Relaxed structures from a DFT study of an adatom of H on free-standing monolayer GeSe (puckered)

They can include metastable forms and reference structures, such as a clean host or a free molecule. Learned potentials proposed many of the starting structures, and made any amorphous part.

A slab (Ge50HSe50, charge -1), relaxed in r2SCAN+rVV10:
101
Lattice="18.8253 0 0 0 23.1651 0 0 0 19" pbc="T T F"
Ge 0.001 9.235 7.891
Ge 3.767 9.244 7.882
Ge 15.058 9.241 7.881
Ge 7.542 9.26 7.863
Ge 11.281 9.259 7.862
Se 9.414 12.11 7.93
Ge 3.764 13.9 7.919
Ge 7.531 13.867 7.865
Ge 11.298 13.86 7.86
Ge 15.062 13.89 7.912
Ge 7.536 4.537 8.007
Ge 11.284 4.537 8.006
Ge 0.001 4.647 8.019
Ge 3.817 4.621 8.007
Ge 15.007 4.624 8.005
Se 1.885 7.506 8.042
Se 5.657 7.528 8.018
Se 9.411 7.519 8.014
Se 13.166 7.526 8.016
Se 16.943 7.505 8.04
Se 5.63 12.144 7.967
Se 13.196 12.135 7.963
Se 1.877 12.168 8.017
Se 16.95 12.161 8.014
Ge -0.001 13.918 7.966
Ge 7.532 18.482 8.022
Ge 11.298 18.485 8.022
Se 5.672 16.733 8.052
Se 13.159 16.737 8.055
Se 9.417 16.758 8.063
Ge 15.043 18.514 8.145
Se 5.644 2.843 8.246
Se 9.41 2.816 8.237
Se 13.179 2.846 8.243
Se 1.911 2.942 8.191
Se 16.914 2.944 8.19
Se 1.875 16.772 8.181
Se 16.948 16.774 8.18
Ge 0 18.514 8.245
Ge 3.783 18.512 8.155
Ge 7.484 23.095 8.197
Ge 11.333 23.101 8.193
Ge -0.001 0.001 8.262
Se 9.411 21.408 8.296
Ge 3.697 23.079 8.306
Ge 15.126 23.085 8.299
Se 5.599 21.383 8.401
Se 13.222 21.392 8.391
Se 1.794 21.422 8.645
Se 17.026 21.423 8.634
Se 0.001 9.848 10.336
Se 3.769 9.847 10.326
Se 15.056 9.842 10.325
Se 7.536 9.863 10.305
Se 11.288 9.86 10.304
Se 7.538 14.374 10.318
Se 11.292 14.371 10.314
Se 3.795 5.304 10.435
Se 7.539 5.273 10.417
Se 11.283 5.273 10.416
Se 15.03 5.305 10.434
Ge 5.653 11.585 10.423
Ge 9.413 11.605 10.394
Ge 13.173 11.579 10.421
Se 3.797 14.405 10.382
Se 15.029 14.396 10.374
Se 18.823 14.399 10.433
Se 0 5.286 10.457
Ge 1.897 7.014 10.514
Ge 5.68 7.024 10.489
Ge 9.411 7.002 10.484
Ge 13.143 7.024 10.487
Ge 16.928 7.015 10.512
Ge 1.887 11.576 10.46
Ge 16.938 11.573 10.459
Ge 9.415 16.078 10.5
Ge 5.659 16.173 10.503
Ge 13.166 16.159 10.502
Se 7.569 18.957 10.504
Se 11.265 18.965 10.504
Se 7.526 0.573 10.632
Se 11.297 0.575 10.63
Se 18.822 0.916 10.628
Ge 1.912 16.118 10.604
Ge 16.909 16.114 10.603
Se 3.851 18.831 10.598
Se 14.978 18.852 10.589
Se 3.746 0.677 10.695
Se 15.076 0.68 10.691
Ge 5.673 2.34 10.728
Ge 9.41 2.293 10.714
Ge 13.15 2.342 10.725
Ge 1.938 2.528 10.677
Ge 16.884 2.53 10.675
Ge 9.413 20.691 10.713
Se 18.821 18.785 10.762
Ge 5.614 20.58 10.812
Ge 13.209 20.599 10.803
Ge 1.578 20.747 11.076
Ge 17.219 20.731 11.063
H 18.819 21.53 11.14

A slab (Ge50HSe50, charge -1), relaxed in r2SCAN+rVV10:
101
Lattice="18.8253 0 0 0 23.1651 0 0 0 19" pbc="T T F"
Se 2.029 3.222 7.762
Ge 3.935 4.893 7.903
H 18.426 0.309 8.036
Ge 18.717 4.61 8.04
Ge 7.67 4.679 7.979
Ge 3.758 9.287 8.047
Se 5.737 3.032 8.079
Ge 11.414 4.578 8.064
Se 1.861 7.537 8.14
Se 5.706 7.626 8.128
Ge 11.396 9.317 8.085
Ge 15.083 9.294 8.105
Ge 18.8 9.273 8.077
Ge 7.603 9.367 8.095
Ge 7.503 13.823 8.142
Ge 3.877 23.088 8.098
Ge 7.553 23.089 8.113
Se 9.495 2.895 8.197
Ge 15.204 4.428 8.2
Se 13.241 7.542 8.229
Se 9.497 7.626 8.166
Se 16.934 7.55 8.218
Se 5.602 12.099 8.229
Se 9.413 12.139 8.208
Ge 3.742 13.86 8.18
Ge 18.823 13.941 8.21
Ge 11.296 13.97 8.219
Ge 15.084 14.019 8.223
Ge 7.498 18.412 8.225
Ge 11.217 18.355 8.21
Ge 15.044 22.797 8.219
Ge 11.307 23.002 8.204
Se 13.238 2.802 8.294
Se 1.848 12.164 8.269
Se 16.939 12.235 8.303
Se 13.224 12.278 8.276
Se 13.094 16.679 8.277
Ge 3.757 18.476 8.282
Se 5.694 21.345 8.323
Se 9.381 21.346 8.348
Se 9.308 16.644 8.359
Se 5.601 16.724 8.353
Se 1.88 16.793 8.432
Se 16.999 16.912 8.4
Ge 0.041 18.623 8.39
Ge 15.078 18.648 8.374
Se 13.063 21.196 8.449
Se 17.041 2.701 8.529
Se 16.801 21.046 8.453
Se 1.924 21.505 8.563
Ge 0.667 0.358 9.136
Ge 1.865 2.315 10.102
Se 3.868 0.8 10.439
Se 3.808 5.263 10.387
Se 7.602 5.303 10.428
Se 7.521 0.672 10.516
Ge 5.733 2.506 10.548
Se 0.051 5.221 10.478
Se 11.345 5.235 10.498
Se 3.744 9.781 10.518
Se 18.817 9.817 10.543
Se 11.351 9.896 10.541
Se 11.241 0.555 10.622
Se 15.105 5.202 10.595
Ge 1.905 6.963 10.591
Ge 5.691 7.002 10.571
Ge 9.491 7.001 10.606
Se 7.558 9.828 10.56
Se 15.075 9.867 10.559
Se 7.46 14.304 10.62
Se 14.906 0.408 10.656
Ge 13.154 2.224 10.747
Ge 9.432 2.341 10.66
Ge 13.234 6.938 10.678
Ge 16.99 6.926 10.668
Ge 1.878 11.52 10.705
Ge 5.635 11.509 10.679
Ge 9.444 11.607 10.659
Ge 13.214 11.628 10.71
Ge 16.958 11.57 10.73
Se 3.747 14.369 10.655
Se 11.241 14.362 10.681
Se -0.001 14.465 10.674
Se 15.076 14.557 10.683
Ge 13.154 16.282 10.73
Se 11.135 18.923 10.688
Se 3.819 19.046 10.733
Se 7.481 19.044 10.679
Ge 9.35 16.031 10.811
Ge 5.634 16.064 10.8
Ge 16.963 16.259 10.828
Se 14.865 18.765 10.844
Ge 9.37 20.737 10.804
Ge 5.662 20.806 10.793
Ge 1.901 16.139 10.854
Se 0.064 19.149 10.87
Ge 13.081 20.552 10.915
Ge 16.89 20.845 10.899
Ge 16.851 1.969 11.009
Ge 1.986 20.79 11.015
Se 18.434 23.118 11.238

A slab (Ge50HSe50, charge -1), relaxed in HSE06:
101
Lattice="18.9911 0 0 0 23.0254 0 0 0 19" pbc="T T F"
Ge 7.608 9.21 7.834
Ge 11.38 9.209 7.834
Ge 7.594 13.769 7.844
Ge 11.397 13.765 7.841
Ge -0.001 9.181 7.861
Ge 3.801 9.191 7.853
Ge 15.187 9.19 7.852
Se 5.675 12.044 7.916
Se 9.496 12.01 7.877
Se 13.315 12.039 7.915
Ge -0.002 13.826 7.948
Ge 3.796 13.803 7.898
Ge 15.193 13.798 7.894
Ge 7.604 4.507 7.971
Ge 11.382 4.507 7.97
Ge -0.001 4.628 7.986
Ge 3.85 4.597 7.973
Ge 15.138 4.599 7.973
Se 1.9 7.449 7.982
Se 17.09 7.448 7.981
Se 5.706 7.473 7.96
Se 9.493 7.468 7.957
Se 13.281 7.472 7.959
Se 1.891 12.071 7.968
Se 17.098 12.068 7.967
Se 5.721 16.595 8.014
Se 9.496 16.613 8.018
Se 13.27 16.598 8.016
Ge 7.599 18.342 8.004
Ge 11.391 18.344 8.004
Se 1.927 2.919 8.144
Se 17.061 2.92 8.144
Se 1.89 16.637 8.143
Se 17.096 16.639 8.143
Ge 3.822 18.376 8.147
Ge 15.166 18.379 8.144
Se 5.695 2.814 8.199
Se 9.493 2.782 8.191
Se 13.292 2.815 8.197
Ge -0.002 18.377 8.222
Ge 7.547 22.94 8.192
Ge 11.436 22.945 8.19
Ge 18.989 -0.002 8.255
Se 9.493 21.251 8.282
Ge 3.724 22.927 8.307
Ge 15.262 22.932 8.303
Se 5.642 21.227 8.397
Se 13.344 21.234 8.392
Se 17.186 21.275 8.645
Se 1.797 21.275 8.652
Se -0.001 9.766 10.31
Se 3.801 9.765 10.301
Se 7.601 9.784 10.28
Se 11.387 9.783 10.28
Se 15.188 9.761 10.301
Ge 9.494 11.533 10.343
Se 7.604 14.243 10.3
Se 11.389 14.242 10.298
Se 7.607 5.238 10.379
Se 11.381 5.237 10.378
Se -0.001 5.251 10.424
Se 3.829 5.267 10.401
Se 15.159 5.267 10.401
Ge 5.731 6.989 10.431
Ge 9.494 6.968 10.426
Ge 13.256 6.989 10.429
Ge 1.902 11.498 10.413
Ge 5.701 11.507 10.375
Ge 13.288 11.504 10.374
Ge 17.087 11.496 10.412
Se 3.83 14.28 10.365
Se 15.159 14.276 10.36
Se 18.988 14.273 10.418
Ge 1.915 6.98 10.455
Ge 17.074 6.98 10.454
Ge 9.496 15.951 10.458
Ge 13.283 16.048 10.467
Ge 5.706 16.054 10.468
Se 7.638 18.789 10.488
Se 11.352 18.793 10.488
Se 7.592 0.57 10.618
Se 11.395 0.57 10.617
Se 18.989 0.92 10.606
Ge 1.949 2.538 10.632
Ge 17.038 2.538 10.631
Ge 1.93 15.995 10.568
Ge 17.056 15.993 10.567
Se 3.895 18.66 10.595
Se 15.095 18.67 10.591
Se 3.781 0.691 10.682
Se 15.208 0.69 10.681
Ge 5.726 2.344 10.683
Ge 9.493 2.288 10.671
Ge 13.262 2.343 10.681
Se 18.987 18.621 10.744
Ge 9.494 20.53 10.693
Ge 5.671 20.411 10.801
Ge 13.316 20.42 10.796
Ge 1.58 20.575 11.072
Ge 17.392 20.566 11.066
H 18.987 21.384 11.166

A slab (Ge50HSe50, charge -2, net moment 1 μB), relaxed in r2SCAN+rVV10:
101
Lattice="18.8253 0 0 0 23.1651 0 0 0 19" pbc="T T F"
Ge 3.755 4.581 7.114
Ge 7.53 4.562 7.1
Ge 11.305 4.582 7.114
Ge 15.066 4.568 7.1
Ge 18.819 4.568 7.101
Ge 7.53 9.247 7.118
Ge 3.769 9.251 7.132
Ge 11.291 9.251 7.131
Ge 15.061 9.259 7.141
Ge 18.823 9.259 7.141
Se 16.943 21.346 7.076
Ge 15.112 23.005 7.067
Ge 18.773 23.005 7.067
Se 16.943 2.844 7.245
Ge 3.771 13.894 7.202
Ge 7.53 13.87 7.186
Ge 11.289 13.892 7.201
Ge 7.531 18.466 7.238
Ge 3.722 23.04 7.175
Ge 11.338 23.04 7.175
Ge 7.53 23.099 7.17
Se 1.881 2.865 7.276
Se 5.637 2.854 7.283
Se 9.423 2.854 7.284
Se 13.179 2.865 7.276
Se 1.878 7.535 7.276
Se 5.647 7.527 7.28
Se 9.413 7.527 7.28
Se 13.182 7.535 7.277
Se 16.943 7.534 7.275
Se 1.873 12.185 7.347
Se 5.645 12.153 7.32
Se 9.415 12.152 7.32
Se 13.186 12.184 7.347
Ge 0.004 13.933 7.252
Ge 15.054 13.932 7.252
Ge 3.778 18.496 7.268
Ge 11.282 18.496 7.268
Se 16.942 12.206 7.36
Se 1.873 16.832 7.429
Se 5.656 16.754 7.414
Se 9.404 16.754 7.415
Se 13.187 16.832 7.43
Se 16.942 16.828 7.441
Ge 15.103 18.613 7.383
Ge 18.782 18.613 7.382
Se 1.869 21.298 7.36
Se 13.191 21.298 7.36
Se 5.654 21.377 7.364
Se 9.407 21.377 7.365
Se 3.745 0.548 9.611
Se 11.315 0.548 9.611
Se 15.082 0.506 9.554
Se 18.803 0.506 9.554
Se 7.53 0.583 9.617
Se 3.762 5.195 9.57
Se 7.53 5.19 9.557
Se 11.298 5.195 9.57
Se 15.065 5.19 9.557
Se 18.82 5.19 9.557
Se 3.763 9.815 9.6
Se 7.53 9.824 9.591
Se 11.297 9.814 9.6
Se 15.062 9.829 9.606
Se 18.823 9.829 9.606
Ge 1.821 2.235 9.736
Ge 13.239 2.235 9.736
Ge 16.943 2.217 9.712
Ge 5.621 2.279 9.749
Ge 9.44 2.279 9.749
Ge 1.875 6.908 9.73
Ge 5.648 6.909 9.739
Ge 9.412 6.908 9.74
Ge 13.184 6.907 9.731
Ge 16.942 6.907 9.725
Se 3.777 14.427 9.669
Se 7.53 14.406 9.671
Se 11.283 14.425 9.668
Se 0.009 14.484 9.715
Se 15.05 14.484 9.715
Se 3.791 19.099 9.725
Se 7.53 19.096 9.696
Se 11.269 19.099 9.725
Ge 1.89 11.54 9.791
Ge 5.648 11.536 9.78
Ge 9.413 11.536 9.781
Ge 13.17 11.539 9.793
Ge 16.942 11.549 9.796
Ge 1.86 20.786 9.842
Ge 5.659 20.824 9.838
Ge 9.402 20.824 9.838
Ge 13.2 20.786 9.843
Ge 5.66 16.132 9.865
Ge 9.401 16.131 9.866
Ge 1.912 16.186 9.873
Ge 13.147 16.185 9.873
Ge 16.942 16.22 9.877
Se 0.055 18.972 9.863
Se 15.003 18.971 9.864
Ge 16.942 20.527 10.514
H 16.944 19.749 11.933

A slab (Ge50HSe50, charge +1), relaxed in HSE06:
101
Lattice="18.9911 0 0 0 23.0254 0 0 0 19" pbc="T T F"
Ge 7.63 0.016 7.849
Ge 15.155 0.016 7.849
Ge 3.811 4.59 7.83
Ge 7.61 4.562 7.831
Ge 11.393 4.554 7.843
Ge 15.176 4.562 7.831
Ge 18.975 4.59 7.83
Ge 3.802 9.143 7.814
Ge 7.608 9.147 7.818
Ge 11.393 9.144 7.817
Ge 15.178 9.146 7.818
Ge 18.984 9.143 7.814
Ge 3.8 13.723 7.805
Ge 18.985 13.722 7.805
Ge 7.599 13.758 7.825
Ge 11.393 13.788 7.835
Ge 15.186 13.757 7.825
Ge 3.807 18.319 7.775
Ge 18.978 18.319 7.776
Ge 11.393 23.011 7.844
Ge 3.851 0.083 7.874
Ge 18.935 0.084 7.875
Se 1.898 2.866 7.938
Se 1.897 7.413 7.936
Se 5.707 7.419 7.941
Se 9.501 7.411 7.946
Se 13.285 7.41 7.946
Se 17.079 7.419 7.941
Se 1.897 12.002 7.934
Se 5.71 12.015 7.944
Se 17.076 12.014 7.944
Se 1.897 16.616 7.941
Ge 7.588 18.426 7.852
Ge 11.393 18.433 7.863
Ge 15.198 18.425 7.852
Se 1.897 21.341 7.932
Se 5.693 21.328 7.942
Se 17.093 21.329 7.942
Se 5.698 2.831 7.952
Se 9.496 2.818 7.962
Se 13.29 2.818 7.962
Se 17.088 2.831 7.952
Se 9.504 12.052 7.968
Se 13.282 12.052 7.969
Se 5.696 16.655 7.977
Se 9.479 16.707 7.985
Se 13.307 16.706 7.985
Se 17.09 16.655 7.978
Se 9.495 21.276 7.96
Se 13.291 21.276 7.96
Ge 1.897 20.356 10.079
Se 7.593 0.539 10.316
Se 11.393 0.533 10.31
Se 15.193 0.54 10.317
Se 3.799 0.601 10.311
Se 18.988 0.601 10.312
Se 3.803 5.135 10.29
Se 7.598 5.124 10.288
Se 11.393 5.118 10.302
Se 15.187 5.124 10.288
Se 18.984 5.135 10.289
Se 3.801 9.709 10.274
Se 7.606 9.719 10.279
Se 11.393 9.718 10.279
Se 15.18 9.718 10.279
Se 18.984 9.709 10.274
Se -0.001 14.295 10.272
Se 3.795 14.296 10.272
Se 7.595 14.344 10.29
Se 15.19 14.343 10.29
Se 11.393 14.388 10.293
Se 3.816 18.966 10.281
Se 7.563 19.031 10.306
Se 11.393 18.993 10.32
Se 15.222 19.032 10.307
Se 18.969 18.966 10.282
Ge 5.719 2.313 10.419
Ge 9.503 2.274 10.425
Ge 13.282 2.274 10.425
Ge 17.067 2.314 10.42
Ge 1.898 2.354 10.397
Ge 1.898 6.868 10.399
Ge 5.707 6.866 10.403
Ge 9.498 6.855 10.408
Ge 13.287 6.855 10.408
Ge 17.079 6.866 10.403
Ge 1.897 11.431 10.398
Ge 5.701 11.438 10.405
Ge 9.5 11.447 10.424
Ge 13.286 11.447 10.424
Ge 17.085 11.438 10.405
Ge 1.897 16.003 10.409
Ge 5.688 16.023 10.431
Ge 17.097 16.021 10.433
Ge 9.485 16.1 10.436
Ge 13.301 16.099 10.436
Ge 9.504 20.739 10.423
Ge 13.281 20.74 10.424
Ge 5.738 20.816 10.391
Ge 17.047 20.816 10.392
H 1.898 21.36 11.225

A slab (Ge50HSe50, net moment 1 μB), relaxed in HSE06:
101
Lattice="18.9911 0 0 0 23.0254 0 0 0 19" pbc="T T F"
Ge -0.001 9.165 7.784
Ge 3.798 9.183 7.776
Ge 7.605 9.213 7.76
Ge 11.383 9.213 7.76
Ge 15.191 9.183 7.776
Se 9.495 12.025 7.768
Se 5.67 12.067 7.824
Se 13.32 12.063 7.822
Ge 7.592 13.794 7.815
Ge 11.398 13.791 7.812
Se 1.901 7.43 7.907
Se 17.089 7.43 7.906
Se 5.706 7.465 7.876
Se 9.494 7.47 7.871
Se 13.283 7.465 7.875
Se 1.889 12.097 7.889
Se 17.101 12.094 7.888
Ge 3.792 13.834 7.877
Ge 15.197 13.83 7.873
Ge -0.001 13.856 7.927
Ge 7.608 4.476 7.963
Ge 11.379 4.476 7.962
Ge -0.001 4.614 7.989
Ge 3.853 4.575 7.973
Ge 15.135 4.576 7.972
Se 5.723 16.61 8.031
Se 9.496 16.624 8.039
Se 13.267 16.611 8.032
Ge 7.603 18.359 8.081
Ge 11.388 18.36 8.08
Se 9.494 2.748 8.225
Se 5.698 2.787 8.222
Se 13.29 2.788 8.22
Se 1.925 2.901 8.157
Se 17.063 2.901 8.156
Se 1.89 16.664 8.16
Se 17.098 16.665 8.16
Ge 3.83 18.396 8.235
Ge 15.16 18.397 8.231
Ge -0.001 18.403 8.32
Ge 7.549 22.931 8.289
Ge 11.437 22.934 8.287
Ge -0.001 22.998 8.314
Se 9.494 21.236 8.364
Ge 3.727 22.915 8.384
Ge 15.26 22.918 8.381
Se 5.642 21.209 8.479
Se 13.345 21.213 8.474
Se 1.805 21.247 8.72
Se 17.182 21.248 8.714
Se -0.001 9.765 10.241
Se 3.801 9.767 10.235
Se 7.6 9.791 10.22
Se 11.389 9.79 10.22
Se 15.188 9.766 10.235
Ge 9.494 11.547 10.227
Ge 9.494 7.002 10.347
Ge 1.899 11.504 10.33
Ge 5.697 11.518 10.278
Ge 13.292 11.517 10.276
Ge 17.09 11.504 10.328
Se 7.604 14.204 10.296
Se 11.387 14.203 10.295
Se -0.001 5.267 10.423
Se 3.83 5.283 10.396
Se 7.609 5.266 10.361
Se 11.379 5.266 10.36
Se 15.158 5.283 10.394
Ge 1.917 7.002 10.39
Ge 5.731 7.015 10.354
Ge 13.257 7.016 10.352
Ge 17.072 7.002 10.389
Se -0.002 14.256 10.416
Se 3.829 14.258 10.365
Se 15.16 14.254 10.361
Ge 9.495 15.918 10.469
Ge 5.706 16.033 10.478
Ge 13.283 16.027 10.477
Ge 1.931 15.98 10.578
Ge 17.057 15.978 10.578
Se 7.642 18.762 10.578
Se 11.35 18.765 10.577
Se 7.591 0.577 10.708
Se 11.397 0.578 10.707
Se 18.989 0.921 10.664
Ge 9.494 2.299 10.721
Ge 5.725 2.359 10.722
Ge 13.263 2.359 10.721
Ge 1.945 2.548 10.655
Ge 17.043 2.549 10.654
Se 3.905 18.619 10.691
Se 15.086 18.629 10.687
Se 3.777 0.706 10.753
Se 15.21 0.706 10.75
Se 18.987 18.599 10.846
Ge 9.495 20.51 10.784
Ge 5.675 20.386 10.893
Ge 13.313 20.394 10.889
Ge 17.395 20.557 11.149
Ge 1.58 20.563 11.156
H 18.987 21.374 11.24

A slab (Ge50HSe50, net moment 1 μB), relaxed in HSE06:
101
Lattice="18.9911 0 0 0 23.0254 0 0 0 19" pbc="T T F"
Se 1.899 3.153 7.87
Ge 7.572 4.567 8.013
Ge 11.395 4.591 8.004
Ge 15.217 4.566 8.013
Ge 3.876 4.747 7.968
Ge 18.913 4.747 7.968
Ge 3.81 9.243 8.027
Ge 7.621 9.239 8.043
Ge 11.395 9.195 8.031
Ge 15.169 9.239 8.044
Ge 18.979 9.243 8.027
Ge 11.395 18.372 8.032
Ge 7.598 22.987 8.022
Ge 11.395 23.002 8.027
Ge 15.191 22.987 8.022
Se 9.493 2.855 8.122
Se 13.296 2.855 8.122
Se 1.899 7.51 8.109
Se 5.717 7.524 8.138
Se 9.492 7.473 8.144
Se 13.297 7.473 8.144
Se 17.072 7.524 8.138
Ge -0.002 13.808 8.059
Ge 3.8 13.808 8.059
Ge 7.602 13.804 8.052
Ge 11.395 13.811 8.056
Ge 15.187 13.804 8.052
Ge 3.802 18.394 8.086
Ge 7.607 18.377 8.053
Ge 15.182 18.377 8.053
Ge 18.987 18.394 8.086
Se 5.717 21.214 8.139
Se 17.072 21.215 8.14
Ge 3.811 22.924 8.12
Ge 18.978 22.924 8.121
Se 5.657 2.857 8.155
Se 17.132 2.857 8.155
Se 1.899 12.08 8.167
Se 5.699 12.077 8.16
Se 9.5 12.078 8.159
Se 13.289 12.077 8.159
Se 17.091 12.077 8.16
Se 9.501 16.642 8.159
Se 13.289 16.642 8.159
Se 1.899 16.669 8.186
Se 5.701 16.659 8.177
Se 17.088 16.659 8.177
Se 1.899 21.197 8.233
Se 9.498 21.267 8.156
Se 13.291 21.267 8.156
Ge 1.899 1.753 10.002
Se 0.003 5.225 10.43
Se 3.796 5.225 10.43
Se 7.609 0.566 10.472
Se 11.395 0.566 10.475
Se 15.18 0.566 10.472
Se 7.585 5.163 10.463
Se 11.395 5.152 10.461
Se 15.204 5.163 10.463
Se 3.801 9.773 10.492
Se 7.608 9.783 10.503
Se 11.395 9.765 10.489
Se 15.182 9.783 10.503
Se 18.989 9.773 10.492
Se 3.801 14.365 10.519
Se 7.602 14.356 10.512
Se 11.395 14.361 10.516
Se 15.188 14.356 10.512
Se 18.988 14.365 10.519
Se 3.82 18.939 10.55
Se 7.623 18.941 10.509
Se 15.167 18.941 10.509
Se 18.969 18.939 10.55
Se 11.395 18.957 10.488
Se 3.932 0.41 10.607
Se 18.857 0.41 10.608
Ge 5.723 2.291 10.613
Ge 9.504 2.301 10.578
Ge 13.285 2.301 10.578
Ge 17.067 2.291 10.613
Ge 5.701 6.924 10.591
Ge 9.492 6.881 10.592
Ge 13.297 6.881 10.592
Ge 17.088 6.924 10.591
Ge 1.899 6.955 10.565
Ge 1.899 11.501 10.62
Ge 5.703 11.505 10.615
Ge 9.509 11.507 10.615
Ge 13.28 11.507 10.615
Ge 17.086 11.505 10.615
Ge 1.899 16.092 10.639
Ge 5.707 16.089 10.633
Ge 9.497 16.091 10.621
Ge 13.293 16.091 10.621
Ge 17.082 16.089 10.633
Ge 5.721 20.68 10.602
Ge 9.504 20.686 10.613
Ge 13.285 20.686 10.613
Ge 17.068 20.68 10.602
Ge 1.899 20.641 10.685
H 1.9 2.812 11.13

A slab (Ge50HSe50, charge -1), relaxed in HSE06:
101
Lattice="18.9911 0 0 0 23.0254 0 0 0 19" pbc="T T F"
Se 1.753 21.758 7.825
Ge 18.809 0.383 8.086
Ge 18.9 18.191 8.066
Ge 3.927 0.045 8.205
Ge 15.047 0.121 8.152
Ge 15.179 18.326 8.203
Se 17.014 21.519 8.152
Ge 11.268 23.009 8.239
Se 1.928 2.943 8.331
Se 17.027 3.015 8.343
Ge -0.001 4.685 8.304
Ge 3.838 4.672 8.337
Ge 7.647 18.044 8.334
Ge 11.387 18.251 8.327
Se 13.215 21.335 8.303
Se 5.712 2.936 8.435
Se 13.205 2.996 8.399
Ge 7.581 4.676 8.377
Ge 11.294 4.69 8.366
Ge 15.106 4.752 8.367
Ge 15.209 9.129 8.409
Ge 0.025 9.173 8.423
Ge 11.478 13.599 8.399
Ge 15.212 13.638 8.39
Ge 18.981 13.729 8.425
Se 17.022 16.538 8.401
Se 9.432 21.215 8.417
Ge 7.436 22.823 8.351
Se 9.431 2.913 8.454
Se 13.286 7.441 8.462
Se 17.138 7.411 8.469
Se 1.938 7.476 8.512
Se 9.446 7.581 8.541
Ge 3.805 9.258 8.465
Ge 7.583 9.333 8.498
Ge 11.386 9.277 8.497
Se 9.585 11.927 8.491
Se 17.12 11.953 8.53
Ge 3.782 13.881 8.531
Se 1.847 16.623 8.52
Se 13.33 16.597 8.468
Se 5.705 7.553 8.558
Se 13.385 11.873 8.556
Se 1.908 12.067 8.585
Se 5.664 12.154 8.598
Ge 7.6 13.884 8.579
Se 5.866 16.287 8.559
Se 9.621 16.43 8.571
Se 5.556 21.081 8.606
Ge 3.656 18.489 8.714
Ge 2.02 20.205 9.693
Se 18.921 19.156 10.403
Se 3.742 0.59 10.645
Se 15.133 0.639 10.621
Se 18.954 0.647 10.568
Se 15.246 19.11 10.59
Ge 17.069 20.931 10.588
Se 11.343 0.564 10.689
Se 11.458 18.979 10.736
Se 7.535 0.518 10.758
Ge 1.883 2.348 10.769
Ge 13.218 2.332 10.822
Ge 17.049 2.368 10.776
Se 0.022 5.11 10.783
Se 3.809 5.15 10.813
Se 7.578 5.197 10.84
Se 11.336 5.217 10.829
Se 15.167 5.164 10.835
Se 15.234 14.309 10.832
Se 7.73 18.807 10.765
Ge 13.298 20.765 10.754
Ge 5.654 2.268 10.869
Ge 9.424 2.254 10.881
Ge 17.104 6.848 10.922
Ge 13.254 6.944 10.917
Se 15.263 9.596 10.884
Se 0.024 9.693 10.89
Se 3.792 9.789 10.922
Se 11.565 14.206 10.862
Se 18.928 14.317 10.865
Ge 13.348 16.018 10.932
Ge 17.075 16.061 10.886
Ge 9.509 20.629 10.863
H 2.259 21.159 10.882
Ge 1.904 6.856 10.951
Ge 5.684 6.907 10.987
Ge 9.462 6.956 10.978
Se 11.449 9.657 10.956
Se 7.579 9.871 10.956
Ge 13.353 11.324 11.026
Ge 17.102 11.379 10.989
Ge 1.88 11.48 11.026
Ge 5.678 11.581 11.04
Ge 9.507 11.606 10.96
Se 7.809 14.053 11.042
Se 3.719 14.454 10.99
Ge 1.791 16.117 10.993
Ge 5.696 16.181 11.022
Ge 9.602 15.837 11.052
Ge 5.735 20.338 11.078
Se 4.099 18.375 11.175

A slab (Ge50HSe50, charge -1), relaxed in HSE06:
101
Lattice="18.9911 0 0 0 23.0254 0 0 0 19" pbc="T T F"
Se 1.899 2.763 7.079
Ge 0.068 4.432 7.055
Ge 3.73 4.432 7.055
Ge 11.394 9.136 7.098
Ge 0.009 9.152 7.081
Ge 3.79 9.152 7.081
Ge 7.579 9.159 7.1
Ge 15.21 9.16 7.1
Ge 0.004 13.822 7.107
Ge 3.794 13.822 7.107
Ge 7.592 13.814 7.105
Ge 11.394 13.815 7.106
Ge 15.197 13.814 7.105
Ge 7.537 4.488 7.177
Ge 15.252 4.488 7.176
Ge 11.395 4.558 7.182
Se 1.899 7.428 7.204
Se 5.693 7.442 7.23
Se 9.481 7.423 7.24
Se 13.308 7.423 7.239
Se 17.096 7.442 7.23
Se 1.899 12.091 7.207
Se 5.689 12.088 7.205
Se 9.493 12.083 7.208
Se 13.296 12.083 7.208
Se 17.1 12.088 7.205
Se 9.49 16.687 7.228
Se 13.299 16.687 7.227
Ge 7.594 18.441 7.171
Ge 11.395 18.418 7.167
Ge 15.195 18.441 7.17
Ge 3.8 18.484 7.215
Ge 18.989 18.484 7.215
Ge 11.394 22.989 7.231
Se 5.676 2.725 7.325
Se 17.114 2.726 7.325
Se 9.496 2.826 7.32
Se 13.293 2.826 7.32
Se 1.899 16.749 7.281
Se 5.684 16.721 7.261
Se 17.106 16.721 7.261
Se 9.503 21.264 7.342
Se 13.286 21.264 7.342
Ge 7.597 23.014 7.253
Ge 15.193 23.014 7.253
Ge 0.05 0.101 7.36
Ge 3.748 0.101 7.36
Se 1.899 21.332 7.367
Se 5.687 21.333 7.359
Se 17.102 21.334 7.359
Se 0.023 5.105 9.535
Se 3.775 5.105 9.535
Se 0.006 9.767 9.532
Se 3.792 9.767 9.532
Se 7.59 9.774 9.544
Se 11.395 9.76 9.538
Se 15.199 9.774 9.544
Se 7.567 5.139 9.608
Se 15.222 5.14 9.607
Se 11.395 5.173 9.622
Se 0.005 14.381 9.564
Se 3.793 14.381 9.564
Se 7.589 14.371 9.558
Se 11.395 14.375 9.557
Se 15.2 14.371 9.558
Se 7.608 18.936 9.629
Se 11.395 18.911 9.636
Se 15.181 18.937 9.629
Se 7.619 0.55 9.711
Se 11.395 0.553 9.681
Se 15.17 0.551 9.711
Ge 1.899 6.817 9.671
Ge 5.623 6.838 9.689
Ge 17.166 6.838 9.689
Ge 9.461 6.876 9.699
Ge 13.328 6.876 9.698
Ge 1.899 11.492 9.656
Ge 5.683 11.494 9.655
Ge 9.493 11.492 9.656
Ge 13.296 11.492 9.656
Ge 17.106 11.494 9.654
Ge 1.899 16.113 9.713
Ge 5.695 16.107 9.699
Ge 9.491 16.104 9.674
Ge 13.298 16.104 9.674
Ge 17.094 16.107 9.699
Se 3.806 18.999 9.676
Se 18.983 18.999 9.676
Se 3.862 0.388 9.848
Se 18.928 0.389 9.848
Ge 5.66 2.231 9.803
Ge 17.129 2.231 9.803
Ge 9.5 2.288 9.782
Ge 13.289 2.288 9.782
Ge 1.899 20.748 9.805
Ge 5.718 20.714 9.799
Ge 9.503 20.651 9.778
Ge 13.286 20.652 9.778
Ge 17.072 20.714 9.799
Ge 1.899 1.894 10.578
H 1.899 1.039 11.945
